Relaxed structures: Pbcn CaB2O4(101) on R-3c TeO3(11-20)

2 cells of CaB2O4(101) on 3 of TeO3(11-20), with [010] along [1-100]; the film is strained by −0.7% and −1.1% in the plane and +1.1% along its normal. The learned potential PET-MAD placed the film on the substrate, for up to three pairs of terminations. DFT then relaxed up to 6 Å on each side of the interface, with the rest of the substrate held and the rest of the film rigid, and the same atoms of each slab alone.

The interface (56 B, 28 Ca, 256 O and 48 Te atoms), relaxed in r2SCAN+rVV10:
388
Lattice="-4.6021 7.096 0 -10.9413 -7.096 0 0 0 53.76" pbc="T T F"
O -8.923 -2.839 7.115
O -12.073 -0.716 7.128
O -6.891 -0.716 7.128
O -1.71 -0.716 7.128
O -8.344 4.257 7.115
O -3.162 4.257 7.115
O -12.811 1.771 7.85
O -7.629 1.771 7.85
O -2.448 1.771 7.85
Te -8.133 -3.507 8.573
Te -12.882 -0.045 8.574
Te -7.701 -0.045 8.574
Te -2.52 -0.045 8.574
Te -7.554 3.589 8.573
Te -2.373 3.589 8.573
O -11.567 -3.993 9.276
O -6.386 -3.993 9.276
O -14.628 0.445 9.278
O -9.447 0.445 9.278
O -4.266 0.445 9.278
O -5.807 3.103 9.276
O -13.104 -1.776 9.46
O -7.923 -1.776 9.46
O -2.741 -1.776 9.46
O -9.071 -4.126 10.116
O -11.943 0.578 10.115
O -6.762 0.578 10.115
O -1.581 0.578 10.115
O -8.492 2.97 10.116
O -3.311 2.97 10.116
O -10.512 -1.775 10.235
O -5.331 -1.775 10.235
O -4.752 5.321 10.235
Te -10.68 -3.54 10.971
Te -5.499 -3.54 10.971
Te -15.517 -0.011 10.969
Te -10.336 -0.011 10.969
Te -5.155 -0.011 10.969
Te -4.92 3.556 10.971
O -10.798 -5.322 11.672
O -10.219 1.774 11.672
O -5.038 1.774 11.672
O -12.316 -3.042 11.824
O -7.135 -3.042 11.824
O -13.882 -0.503 11.824
O -8.701 -0.503 11.824
O -3.519 -0.503 11.824
O -6.556 4.053 11.824
O -9.702 -3.021 12.548
O -9.123 4.075 12.548
O -3.942 4.075 12.548
O -11.311 -0.524 12.551
O -6.13 -0.524 12.551
O -0.948 -0.524 12.551
O -12.807 1.774 12.715
O -7.626 1.774 12.715
O -2.445 1.774 12.715
Te -8.061 -3.548 13.441
Te -12.953 0 13.441
Te -7.772 0 13.441
Te -2.591 0 13.441
Te -7.482 3.548 13.441
Te -2.301 3.548 13.441
O -13.098 -1.774 14.127
O -7.917 -1.774 14.127
O -2.735 -1.774 14.127
O -11.624 -4.047 14.318
O -6.443 -4.047 14.318
O -14.572 0.499 14.318
O -9.391 0.499 14.318
O -4.209 0.499 14.318
O -5.863 3.049 14.318
O -9.033 -4.047 15.005
O -11.981 0.499 15.005
O -6.8 0.499 15.005
O -1.619 0.499 15.005
O -8.454 3.049 15.005
O -3.273 3.049 15.005
O -10.507 -1.774 15.196
O -5.326 -1.774 15.196
O -4.747 5.322 15.196
Te -10.652 -3.548 15.882
Te -5.471 -3.548 15.882
Te -10.362 0 15.882
Te -5.181 0 15.882
Te 0 0 15.882
Te -4.892 3.548 15.882
O -10.797 -5.322 16.569
O -10.218 1.774 16.569
O -5.036 1.774 16.569
O -12.271 -3.049 16.76
O -7.09 -3.049 16.76
O -13.925 -0.499 16.76
O -8.743 -0.499 16.76
O -3.562 -0.499 16.76
O -6.51 4.047 16.76
O -9.68 -3.049 17.446
O -11.334 -0.499 17.446
O -6.153 -0.499 17.446
O -0.972 -0.499 17.446
O -9.101 4.047 17.446
O -3.92 4.047 17.446
O -8.206 -5.322 17.637
O -7.627 1.774 17.637
O -2.446 1.774 17.637
Te -8.061 -3.548 18.324
Te -12.953 0 18.324
Te -7.772 0 18.324
Te -2.591 0 18.324
Te -7.482 3.548 18.324
Te -2.301 3.548 18.324
O -13.098 -1.774 19.01
O -7.917 -1.774 19.01
O -2.735 -1.774 19.01
O -11.624 -4.047 19.201
O -6.443 -4.047 19.201
O -14.572 0.499 19.201
O -9.391 0.499 19.201
O -4.209 0.499 19.201
O -5.863 3.049 19.201
O -9.033 -4.047 19.888
O -11.981 0.499 19.888
O -6.8 0.499 19.888
O -1.619 0.499 19.888
O -8.454 3.049 19.888
O -3.273 3.049 19.888
O -10.507 -1.774 20.079
O -5.326 -1.774 20.079
O -4.747 5.322 20.079
Te -10.652 -3.548 20.765
Te -5.471 -3.548 20.765
Te -10.362 0 20.765
Te -5.181 0 20.765
Te 0 0 20.765
Te -4.892 3.548 20.765
O -10.799 -5.321 21.463
O -10.222 1.775 21.464
O -5.038 1.776 21.464
O -7.106 -3.041 21.645
O -12.276 -3.038 21.674
O -13.924 -0.498 21.665
O -8.739 -0.507 21.652
O -3.546 -0.502 21.667
O -6.517 4.049 21.654
O -0.922 -0.525 22.344
O -3.957 4.066 22.339
O -9.723 -3.041 22.359
O -11.342 -0.454 22.373
O -6.131 -0.499 22.351
O -9.101 4.014 22.359
O -2.422 1.774 22.508
O -8.278 -5.32 22.576
O -7.591 1.773 22.566
Te -8.1 -3.535 23.204
Te -7.749 -0.008 23.21
Te -2.506 0.006 23.233
Te -2.364 3.541 23.224
Te -7.457 3.565 23.245
Te -12.995 -0.013 23.267
O -13.138 -1.795 23.948
O -7.935 -1.771 23.91
O -7.305 5.335 23.938
O -11.696 -4.095 24.131
O -6.513 -4.137 24.057
O -4.14 0.543 24.064
O -9.338 0.576 24.088
O -14.576 0.481 24.204
O -5.873 3.043 24.156
O -5.344 -1.82 24.604
O -10.514 -1.734 24.73
O -1.582 0.474 24.843
O -3.312 3.067 24.801
O -8.981 -3.921 24.904
O -12.052 0.443 24.912
O -6.854 0.385 24.899
O -8.411 3.086 24.882
O -4.805 5.322 25.233
Te -5.528 -3.521 25.536
Te -5.104 -0.138 25.514
Te -10.717 -3.437 25.581
Te -10.325 0.008 25.591
Te -4.949 3.503 25.8
Te -15.479 0.021 25.886
O -5.049 1.585 26.325
O -10.268 1.806 26.289
O -10.654 -5.152 26.412
O -6.35 -2.759 26.931
O -4.205 -0.907 26.861
O -6.46 3.719 26.888
O -11.512 -2.766 27.047
O -14.102 -0.326 27.037
O -9.557 -0.629 27.068
O -3.663 3.634 27.25
O -1.225 0.232 27.341
B -1.64 -0.743 28.233
B -4.067 2.724 28.247
O -5.468 5.273 28.421
O -3.193 1.727 28.505
B -6.168 3.991 28.473
Ca -13.014 -1.957 28.705
O -7.23 -0.866 28.745
O -9.457 2.606 28.817
Ca -10.552 -5.642 28.937
Ca -4.97 -2.161 28.936
O -5.242 2.908 28.87
O -2.744 -0.522 28.994
B -3.687 0.507 28.953
Ca -7.277 1.398 29.022
O -7.314 3.903 29.202
B -7.878 -1.812 29.375
O -4.897 0.281 29.413
B -10.128 1.71 29.483
O -7.195 -3.014 29.657
B -10.086 -0.749 29.842
O -9.495 0.498 29.791
B -7.73 -4.256 29.897
O -9.181 -1.807 29.888
O -11.899 -4.135 30.009
O -11.382 -1.018 29.992
O -11.424 1.794 30.001
O -9.012 -4.562 30.1
O -14.214 -0.553 30.061
B -2.138 2.716 30.577
O -3.057 3.773 30.568
O -0.7 0.259 30.742
B -4.436 6.265 30.659
O -2.573 1.569 31.225
O -4.879 5.094 31.227
O -4.785 -2.134 31.275
O -7.086 1.454 31.297
B -4.255 3.846 31.29
B -1.948 0.33 31.362
Ca -10.333 -3.185 31.538
Ca -12.6 0.349 31.552
Ca -7.224 4.104 31.551
Ca -4.941 0.533 31.658
B -5.858 -2.298 32.022
O -2.578 -0.612 32.036
O -4.844 2.913 32.011
B -8.154 1.271 32.055
O -6.681 -1.185 32.235
O -8.984 2.372 32.265
B -8.005 -1.159 32.635
B -10.312 2.383 32.644
O -6.28 -3.438 32.7
O -8.545 0.126 32.739
O -9.609 -5.024 32.88
O -11.906 -1.482 32.869
O -8.788 -2.177 32.962
O -11.079 1.359 32.991
B -10.358 -6.028 33.306
O -12.104 -3.76 33.26
B -12.659 -2.48 33.306
O -14.405 -0.212 33.26
O -0.732 1.089 33.745
O -3.033 4.637 33.745
O -4.842 0.587 33.923
O -7.143 4.135 33.923
B -1.558 2.197 33.95
B -3.859 5.745 33.95
Ca -8.062 -4.01 34.324
Ca -2.485 -0.614 34.322
Ca -10.363 -0.462 34.324
Ca -4.786 2.934 34.322
B -5.434 -0.316 34.686
O -2.612 2.026 34.729
B -7.735 3.232 34.686
O -4.913 5.574 34.729
O -4.772 -1.529 34.881
O -7.073 2.019 34.881
B -5.276 -2.74 35.33
B -7.577 0.808 35.33
O -6.64 -0.226 35.367
O -8.941 3.322 35.367
O -9.485 -2.61 35.637
O -11.786 0.938 35.637
O -6.5 -3.026 35.743
O -8.801 0.522 35.743
O -9.345 -5.404 36.006
B -10.711 -2.892 36.045
O -11.646 -1.856 36.006
B -13.012 0.656 36.045
O -11.218 -4.104 36.491
O -13.519 -0.555 36.491
O -2.434 -0.562 36.647
O -4.735 2.986 36.647
B -10.55 -5.314 36.688
B -12.851 -1.766 36.688
Ca -7.928 -1.619 37.049
Ca -10.229 1.929 37.049
Ca -2.559 2.082 37.054
Ca -4.86 5.63 37.054
B -3.489 -0.731 37.425
B -5.79 2.816 37.425
O -11.14 -6.215 37.454
O -13.441 -2.668 37.454
O -4.311 0.379 37.633
O -6.612 3.927 37.633
O -3.888 -1.871 38.11
B -5.627 0.399 38.067
O -6.189 1.677 38.11
B -7.929 3.947 38.067
O -7.235 -3.484 38.376
O -9.536 0.064 38.376
O -6.382 -0.612 38.462
O -8.683 2.936 38.462
O -9.738 -2.226 38.723
O -12.039 1.322 38.723
B -7.993 -4.494 38.769
B -10.294 -0.946 38.769
O -9.308 -4.473 39.208
O -11.609 -0.924 39.208
B -10.133 -3.364 39.413
B -12.434 0.184 39.413
O -2.476 2.121 39.386
O -4.777 5.669 39.386
Ca -11.061 -6.176 39.785
Ca -13.362 -2.628 39.785
Ca -5.697 -2.475 39.787
Ca -7.998 1.073 39.787
B -3.068 1.218 40.149
B -5.37 4.766 40.149
O -11.187 -3.536 40.192
O -13.488 0.012 40.192
O -2.406 0.006 40.344
O -4.708 3.554 40.344
B -2.911 -1.206 40.793
O -4.274 1.308 40.83
B -5.212 2.342 40.793
O -6.575 4.856 40.83
O -7.096 -1.059 41.114
O -9.397 2.489 41.114
O -4.129 -1.486 41.238
O -6.43 2.062 41.238
O -6.959 -3.845 41.457
B -8.333 -1.337 41.502
O -9.26 -0.297 41.457
B -10.634 2.211 41.502
O -8.844 -2.548 41.921
O -11.145 1 41.921
O -10.963 -6.043 42.083
B -8.167 -3.751 42.135
O -13.264 -2.495 42.083
B -10.468 -0.203 42.135
Ca -11.112 -3.462 42.541
Ca -13.413 0.087 42.541
Ca -5.58 -0.109 42.551
Ca -7.881 3.439 42.551
B -1.152 0.844 42.717
B -3.453 4.392 42.717
O -8.751 -4.649 42.903
O -11.052 -1.101 42.903
O -2.018 1.92 42.885
O -4.319 5.468 42.885
O -1.629 -0.346 43.237
O -3.93 3.202 43.237
B -3.297 1.973 43.369
B -5.598 5.521 43.369
O -4.823 -1.89 44.017
O -4.034 1.026 43.961
O -7.124 1.658 44.017
O -6.335 4.574 43.961
O -7.345 -0.65 44.243
O -9.646 2.898 44.243
B -5.607 -2.926 44.318
B -7.908 0.622 44.318
O -6.935 -2.909 44.672
O -9.236 0.639 44.672
O -11.186 -3.491 44.803
O -13.487 0.057 44.803
B -7.816 -1.829 44.851
B -10.117 1.719 44.851
Ca -3.075 -0.762 45.001
Ca -5.376 2.786 45.001
Ca -8.724 -4.638 45.195
Ca -11.025 -1.09 45.195
O -8.934 -2.06 45.485
O -11.235 1.488 45.485
B -11.585 -4.234 45.856
B -13.886 -0.686 45.856
O -10.776 -5.323 46.218
O -13.077 -1.775 46.218
O -1.659 0.182 46.253
O -3.96 3.73 46.253
B -0.387 0.482 46.4
B -2.688 4.029 46.4
O -12.661 -4.021 46.653
O -14.962 -0.473 46.653

The strained slab of Pbcn CaB2O4(101) alone (56 B, 28 Ca and 112 O atoms), relaxed in r2SCAN+rVV10:
196
Lattice="-4.6021 7.096 0 -10.9413 -7.096 0 0 0 33.6" pbc="T T F"
O -3.994 1.619 7.138
B -4.295 2.93 7.501
O -3.386 3.865 7.65
B -1.937 -0.441 7.698
O -1.28 0.697 7.683
O -5.875 5.433 7.712
O -3.349 -0.554 7.788
O -5.676 3.087 7.789
B -4.1 0.616 8.048
B -6.296 4.255 8.251
O -9.461 2.655 8.416
O -7.121 -0.878 8.482
Ca -7.17 1.442 8.739
Ca -4.865 -2.15 8.765
Ca -10.669 -5.67 8.919
Ca -12.979 -2.187 8.892
B -7.782 -1.799 9.132
O -4.896 0.6 9.134
B -10.106 1.733 9.079
O -7.256 4.093 9.177
O -7.152 -3.044 9.321
O -9.473 0.491 9.258
B -9.994 -0.725 9.635
B -7.683 -4.266 9.663
O -9.053 -1.751 9.734
O -11.362 1.786 9.71
O -11.259 -1.025 9.935
O -14.246 -0.574 9.922
O -8.946 -4.557 9.975
O -11.923 -4.104 9.997
B -4.476 6.243 10.511
B -2.157 2.71 10.574
O -0.734 0.232 10.651
O -3.026 3.79 10.686
O -7.137 1.427 11.034
O -4.955 5.054 11.001
O -4.832 -2.108 11.056
O -2.632 1.521 11.067
B -2.002 0.288 11.213
B -4.312 3.835 11.203
Ca -10.284 -3.141 11.407
Ca -12.592 0.387 11.38
Ca -4.951 0.532 11.402
Ca -7.26 4.078 11.431
B -5.889 -2.276 11.828
B -8.192 1.266 11.81
O -2.646 -0.66 11.857
O -4.961 2.895 11.855
O -9.013 2.378 12.023
O -6.706 -1.165 12.05
B -10.332 2.399 12.44
O -6.298 -3.422 12.5
B -8.026 -1.142 12.457
O -8.6 0.13 12.498
O -9.626 -5.029 12.718
O -11.926 -1.482 12.713
O -8.786 -2.158 12.838
O -11.093 1.38 12.812
B -10.377 -6.034 13.144
O -12.122 -3.766 13.098
B -12.678 -2.486 13.144
O -14.423 -0.218 13.098
O -0.751 1.084 13.583
O -3.052 4.632 13.583
O -4.861 0.581 13.761
B -1.576 2.192 13.789
O -7.162 4.129 13.761
B -3.878 5.74 13.789
Ca -8.081 -4.015 14.162
Ca -2.504 -0.62 14.16
Ca -10.382 -0.467 14.162
Ca -4.805 2.928 14.16
B -5.453 -0.322 14.524
B -7.754 3.226 14.524
O -2.631 2.02 14.567
O -4.932 5.568 14.567
O -4.791 -1.534 14.719
O -7.092 2.014 14.719
B -5.295 -2.746 15.168
O -6.659 -0.232 15.205
B -7.596 0.802 15.168
O -8.96 3.316 15.205
O -9.504 -2.615 15.475
O -11.805 0.933 15.475
O -6.519 -3.032 15.581
O -8.82 0.516 15.581
O -9.364 -5.41 15.844
O -11.665 -1.862 15.844
B -10.73 -2.897 15.883
B -13.031 0.651 15.883
O -11.236 -4.109 16.329
O -13.537 -0.561 16.329
B -10.569 -5.319 16.526
B -12.87 -1.771 16.526
O -2.453 -0.567 16.485
O -4.754 2.98 16.485
Ca -7.947 -1.625 16.888
Ca -10.248 1.923 16.888
Ca -2.578 2.077 16.892
Ca -4.879 5.625 16.892
O -11.159 -6.221 17.293
O -13.46 -2.673 17.293
B -3.508 -0.737 17.263
B -5.809 2.811 17.263
O -4.33 0.373 17.471
O -6.631 3.921 17.471
O -3.907 -1.876 17.948
B -5.646 0.393 17.905
O -6.208 1.672 17.948
B -7.947 3.941 17.905
O -7.254 -3.49 18.215
O -9.555 0.059 18.215
O -6.401 -0.618 18.3
O -8.702 2.93 18.3
B -8.012 -4.5 18.607
O -9.757 -2.232 18.561
B -10.313 -0.951 18.607
O -12.058 1.316 18.561
O -9.327 -4.478 19.046
O -11.628 -0.93 19.046
O -2.495 2.115 19.224
O -4.796 5.663 19.224
B -10.152 -3.37 19.252
B -12.453 0.178 19.252
Ca -11.079 -6.181 19.623
Ca -13.381 -2.633 19.623
Ca -5.715 -2.481 19.625
Ca -8.016 1.067 19.625
O -11.206 -3.541 20.03
O -13.507 0.007 20.03
B -3.087 1.213 19.988
B -5.388 4.761 19.988
O -2.425 0 20.182
O -4.726 3.548 20.182
B -2.93 -1.212 20.631
B -5.231 2.336 20.631
O -4.293 1.302 20.668
O -6.594 4.85 20.668
O -7.115 -1.065 20.952
O -9.416 2.483 20.952
O -4.148 -1.492 21.076
O -6.449 2.056 21.076
O -6.978 -3.85 21.295
B -8.352 -1.343 21.34
O -9.279 -0.302 21.295
B -10.653 2.205 21.34
O -8.863 -2.553 21.759
O -11.164 0.995 21.759
O -10.982 -6.049 21.921
O -13.283 -2.501 21.921
B -8.186 -3.756 21.973
B -10.487 -0.208 21.973
Ca -11.131 -3.467 22.379
Ca -5.599 -0.115 22.39
Ca -13.432 0.081 22.379
Ca -7.9 3.433 22.39
B -1.171 0.839 22.555
B -3.472 4.387 22.555
O -8.77 -4.655 22.741
O -11.071 -1.107 22.741
O -2.037 1.915 22.723
O -4.338 5.463 22.723
O -1.648 -0.351 23.075
O -3.949 3.197 23.075
B -3.316 1.968 23.207
B -5.617 5.515 23.207
O -4.053 1.02 23.799
O -6.354 4.568 23.799
O -4.842 -1.895 23.855
O -7.143 1.653 23.855
O -7.364 -0.656 24.081
O -9.665 2.892 24.081
B -5.626 -2.931 24.156
B -7.927 0.617 24.156
O -6.953 -2.914 24.51
O -9.255 0.634 24.51
O -11.205 -3.497 24.642
O -13.506 0.051 24.642
B -7.835 -1.834 24.689
B -10.136 1.714 24.689
Ca -3.094 -0.767 24.839
Ca -5.395 2.78 24.839
Ca -8.743 -4.643 25.033
Ca -11.044 -1.095 25.033
O -8.953 -2.066 25.323
O -11.254 1.482 25.323
B -11.603 -4.239 25.694
B -13.905 -0.691 25.694
O -10.795 -5.329 26.056
O -13.096 -1.781 26.056
O -1.678 0.177 26.091
O -3.979 3.725 26.091
B -0.406 0.476 26.238
B -2.707 4.024 26.238
O -12.68 -4.027 26.491
O -14.981 -0.479 26.491
